Relaxed structures from a DFT study of N on O's site in amorphous In-Ga-Zn oxide (In:Ga:Zn = 2:3:1)

They can include metastable forms and reference structures, such as a clean host or a free molecule. Learned potentials proposed many of the starting structures, and made any amorphous part.

A periodic cell (Ga36In24NO101Zn12, charge -1), relaxed in r2SCAN:
174
Lattice="12.983 0 0 0 12.983 0 0 0 12.983" pbc="T T T"
O 10.367 5.61 0.036
O 2.781 11.657 0.016
O 0.113 4.243 0.09
Ga 10.179 9.508 0.097
In 2.059 9.665 0.116
Ga 8.893 4.467 0.16
Ga 4.793 12.065 0.176
O 5.218 10.024 0.526
O 6.584 12.299 0.592
In 7.564 1.116 0.79
Ga 5.001 3.442 0.823
Ga 6.202 6.366 0.751
Zn 1.82 3.473 1.013
Ga 11.92 5.33 1.006
Zn 7.174 10.522 0.995
O 12.686 7.057 1.077
O 0.164 12.565 1.172
O 4.217 0.403 1.389
O 8.753 3.088 1.396
O 11.685 2.4 1.531
In 2.165 12.975 1.54
O 5.738 4.906 1.74
O 10.395 8.724 1.733
O 6.388 7.814 1.845
O 9.319 0.301 1.871
In 2.087 6.871 1.926
O 2.905 9.023 1.932
Ga 4.792 8.818 1.966
O 0.27 9.852 2.097
Ga 10.087 1.979 2.165
O 1.635 1.871 2.268
O 4.196 2.914 2.389
O 1.692 4.88 2.414
Ga 12.205 8.255 2.454
Zn 12.217 11.565 2.618
O 6.8 1.769 2.71
Ga 5.067 1.208 2.842
Ga 12.821 1.805 2.809
O 11.624 5.273 2.839
O 8.491 5.601 2.78
O 7.897 10.592 2.884
O 3.849 6.72 3.146
Ga 9.089 12.064 3.201
O 2.464 11.746 3.315
In 7.846 3.601 3.441
Zn 7.201 6.939 3.401
O 0.766 7.58 3.426
Ga 9.585 9.216 3.37
Ga 1.635 10.042 3.416
In 4.467 4.727 3.502
O 10.487 10.887 3.486
O 12.144 0.305 3.618
Ga 0.26 4.768 3.604
O 5.185 9.339 3.699
O 5.403 12.21 3.764
O 9.693 2.436 3.905
Ga 6.367 10.7 4.006
O 0.227 3.042 4.145
In 10.037 6.123 4.135
O 11.121 8.205 4.08
Zn 2.217 2.377 4.23
O 3.995 1.215 4.425
O 8.462 8.14 4.439
O 6.076 3.864 4.637
Ga 3.729 12.325 4.567
O 0.261 10.794 4.71
O 8.591 12.825 4.785
In 4.219 7.863 4.931
O 2.409 9.141 4.864
O 6.082 6.596 4.988
O 3.344 3.842 5.109
O 0.721 5.534 5.234
Ga 1.154 7.425 5.215
Ga 9.748 1.23 5.3
O 8.532 4.738 5.308
Zn 11.699 9.722 5.359
In 12.947 12.829 5.5
O 1.518 1.182 5.687
O 6.963 10.566 5.738
O 11.029 5.372 5.758
In 5.143 2.338 5.937
Ga 6.863 5.083 6.121
O 2.715 6.855 6.077
O 11.067 0.37 6.239
In 7.128 8.265 6.242
Ga 7.488 12.265 6.241
O 0.094 8.484 6.332
O 3.381 11.697 6.265
Ga 2.683 5.012 6.391
O 6.457 0.784 6.548
O 9.012 2.333 6.546
Ga 9.893 4.004 6.5
Ga 12.638 4.723 6.575
In 1.629 10.238 6.554
O 5.067 8.524 6.761
O 10.566 10.527 6.751
O 11.665 3.203 6.949
Ga 1.795 2.113 7.252
O 6.285 3.589 7.268
O 1.434 3.947 7.295
O 0.407 11.721 7.286
O 3.647 1.681 7.411
O 7.379 6.466 7.354
O 4.065 5.34 7.593
Ga 10.502 12.213 7.641
O 8.652 12.543 7.667
Zn 4.583 10.153 7.811
Ga 3.698 12.842 7.78
O 12.874 6.051 7.916
Ga 12.287 7.776 7.877
O 10.459 7.854 7.899
O 7.963 9.152 8.009
In 7.85 1.585 8.076
O 2.763 9.329 8.055
Ga 9.759 9.538 8.075
O 9.583 4.63 8.16
Zn 9.155 6.456 8.209
O 5.196 11.907 8.344
In 4.05 7.323 8.361
O 0.754 1.457 8.592
In 11.674 2.101 8.7
In 5.114 4.181 8.943
Ga 0.566 12.597 8.943
O 11.564 12.944 8.957
O 12.836 9.06 9.068
O 2.505 12.328 9.075
O 9.621 2.016 9.414
O 5.203 9.033 9.388
O 10.043 10.568 9.546
Ga 7.038 9.363 9.556
O 6.732 1.071 9.736
In 0.563 5.216 9.66
Zn 8.98 4.032 9.823
O 2.397 7.06 9.763
In 1.783 9.03 9.899
O 5.014 6.091 10.022
Ga 5.955 12.415 9.96
O 12.402 3.518 10.13
O 6.965 4.097 10.059
O 4.372 2.725 10.275
O 9.129 6.191 10.266
O 7.177 11.061 10.303
O 2.252 4.548 10.549
In 11.816 9.995 10.649
In 7.041 6.155 10.711
O 0.521 11.798 10.668
O 12.304 6.365 10.875
Zn 2.821 11.829 10.923
Zn 6.235 2.452 10.979
O 7.091 8.235 11.016
Ga 9.804 1.744 11.254
Ga 2.906 3.008 11.298
O 3.233 9.711 11.281
In 8.981 11.497 11.335
O 4.709 12.372 11.313
Ga 10.529 6.589 11.379
In 3.356 6.077 11.493
In 5.153 8.926 11.608
O 11.6 1.474 11.724
O 9.286 3.447 11.668
O 10.741 8.365 11.738
O 0.573 9.222 11.733
Ga 12.822 2.897 11.821
O 8.691 0.516 11.981
O 1.536 2.099 12.119
Zn 0.241 7.359 12.211
N 10.913 11.098 12.255
In 12.358 12.595 12.287
O 4.891 7.074 12.627
O 7.504 5.611 12.703
O 3.521 4.04 12.826
O 2.141 7.193 12.841
O 8.452 9.995 12.761
O 6.187 2.45 12.862

A periodic cell (Ga36In24NO101Zn12, charge -1), relaxed in HSE06:
174
Lattice="12.983 0 0 0 12.983 0 0 0 12.983" pbc="T T T"
O 10.359 5.596 0.041
O 2.79 11.651 0.019
O 0.089 4.214 0.102
Ga 10.181 9.506 0.105
In 2.118 9.647 0.094
Ga 8.886 4.46 0.154
Ga 4.788 12.072 0.174
O 5.218 10.016 0.515
O 6.574 12.303 0.578
Ga 6.186 6.363 0.747
In 7.547 1.112 0.777
Ga 4.995 3.44 0.81
Zn 1.824 3.474 1.009
Ga 11.917 5.329 1.004
Zn 7.171 10.531 0.988
O 12.662 7.056 1.079
O 0.179 12.538 1.143
O 4.205 0.383 1.408
O 8.745 3.098 1.402
O 11.666 2.366 1.545
In 2.16 12.953 1.55
O 5.724 4.902 1.72
O 10.394 8.735 1.744
O 6.371 7.801 1.842
O 9.29 0.304 1.877
In 2.099 6.874 1.938
O 2.912 9.021 1.92
Ga 4.795 8.825 1.962
O 0.248 9.849 2.146
O 1.631 1.857 2.244
Ga 10.065 1.972 2.168
O 4.188 2.92 2.375
O 1.674 4.893 2.396
Ga 12.201 8.249 2.461
Zn 12.2 11.561 2.595
O 6.788 1.77 2.682
Ga 5.058 1.22 2.835
Ga 12.827 1.798 2.801
O 11.626 5.259 2.836
O 8.497 5.603 2.818
O 7.861 10.613 2.881
O 3.852 6.702 3.145
Ga 9.058 12.062 3.198
O 2.453 11.749 3.329
In 7.843 3.595 3.439
Zn 7.211 6.962 3.407
O 0.764 7.564 3.419
Ga 9.59 9.214 3.382
Ga 1.619 10.052 3.436
In 4.481 4.72 3.497
O 10.458 10.892 3.477
O 12.193 0.283 3.602
Ga 0.265 4.768 3.599
O 5.183 9.327 3.697
O 5.39 12.205 3.784
O 9.669 2.425 3.906
Ga 6.349 10.696 4.013
O 0.242 3.039 4.122
In 10.058 6.079 4.133
O 11.107 8.184 4.084
Zn 2.225 2.382 4.222
O 4.013 1.226 4.429
O 8.43 8.191 4.444
O 6.082 3.846 4.601
Ga 3.722 12.34 4.572
O 0.268 10.78 4.747
O 8.575 12.831 4.783
In 4.219 7.852 4.923
O 2.406 9.138 4.86
O 6.08 6.588 4.985
O 3.358 3.858 5.104
O 0.685 5.538 5.229
Ga 1.151 7.414 5.205
Ga 9.728 1.231 5.303
O 8.532 4.703 5.316
Zn 11.715 9.688 5.376
In 12.961 12.819 5.487
O 1.517 1.176 5.669
O 6.938 10.58 5.745
O 11.015 5.361 5.773
In 5.159 2.345 5.942
O 2.717 6.833 6.019
Ga 6.868 5.106 6.097
O 11.069 0.35 6.185
In 7.13 8.279 6.246
Ga 7.476 12.274 6.23
O 0.107 8.461 6.346
O 3.379 11.705 6.266
Ga 2.695 5.011 6.394
Ga 9.882 3.998 6.525
In 1.636 10.237 6.546
O 6.487 0.81 6.574
O 9.028 2.311 6.586
Ga 12.637 4.719 6.58
O 5.068 8.513 6.754
O 10.587 10.507 6.768
O 11.66 3.205 6.966
Ga 1.795 2.107 7.23
O 6.213 3.676 7.223
O 1.434 3.934 7.255
O 7.416 6.487 7.318
O 0.426 11.725 7.279
O 3.642 1.67 7.389
O 4.001 5.384 7.649
Ga 10.527 12.209 7.589
O 8.672 12.508 7.644
Zn 4.587 10.159 7.795
Ga 3.69 12.843 7.783
O 12.879 6.033 7.942
Ga 12.304 7.765 7.893
O 10.48 7.854 7.92
O 7.977 9.156 8.01
O 2.761 9.351 8.049
In 7.912 1.504 8.114
Ga 9.772 9.532 8.094
O 9.593 4.632 8.18
Zn 9.167 6.457 8.213
In 4.076 7.353 8.389
O 5.188 11.918 8.352
O 0.748 1.456 8.567
In 11.677 2.092 8.695
In 5.125 4.232 8.932
Ga 0.566 12.6 8.932
O 11.561 12.947 8.912
O 12.848 9.036 9.097
O 2.502 12.348 9.085
O 9.635 2.002 9.432
O 5.222 9.053 9.379
Ga 7.053 9.379 9.553
O 10.047 10.526 9.583
O 6.737 1.068 9.739
In 0.498 5.185 9.693
Zn 8.97 4.026 9.831
O 2.467 7.128 9.793
In 1.799 9.059 9.895
O 5.042 6.112 10.03
Ga 5.957 12.414 9.963
O 12.386 3.484 10.145
O 6.963 4.117 10.053
O 4.358 2.788 10.247
O 9.127 6.198 10.283
O 7.196 11.075 10.295
O 2.215 4.603 10.567
In 7.05 6.164 10.728
In 11.823 9.978 10.665
O 0.499 11.801 10.651
O 12.298 6.356 10.909
Zn 2.834 11.854 10.927
Zn 6.208 2.47 10.955
O 7.086 8.243 11.003
Ga 9.813 1.735 11.27
Ga 2.897 3.057 11.278
O 3.261 9.727 11.268
In 8.995 11.486 11.343
O 4.716 12.391 11.316
Ga 10.522 6.589 11.398
In 3.352 6.111 11.486
In 5.165 8.925 11.597
O 11.601 1.45 11.742
O 9.281 3.433 11.674
O 0.606 9.239 11.739
Ga 12.82 2.87 11.835
O 10.766 8.354 11.768
O 8.705 0.501 11.986
O 1.548 2.115 12.082
Zn 0.236 7.388 12.226
N 10.919 11.086 12.255
In 12.357 12.57 12.279
O 4.894 7.081 12.609
O 7.502 5.615 12.71
O 6.173 2.442 12.846
O 3.521 4.047 12.815
O 8.461 10.001 12.765
O 2.145 7.202 12.861
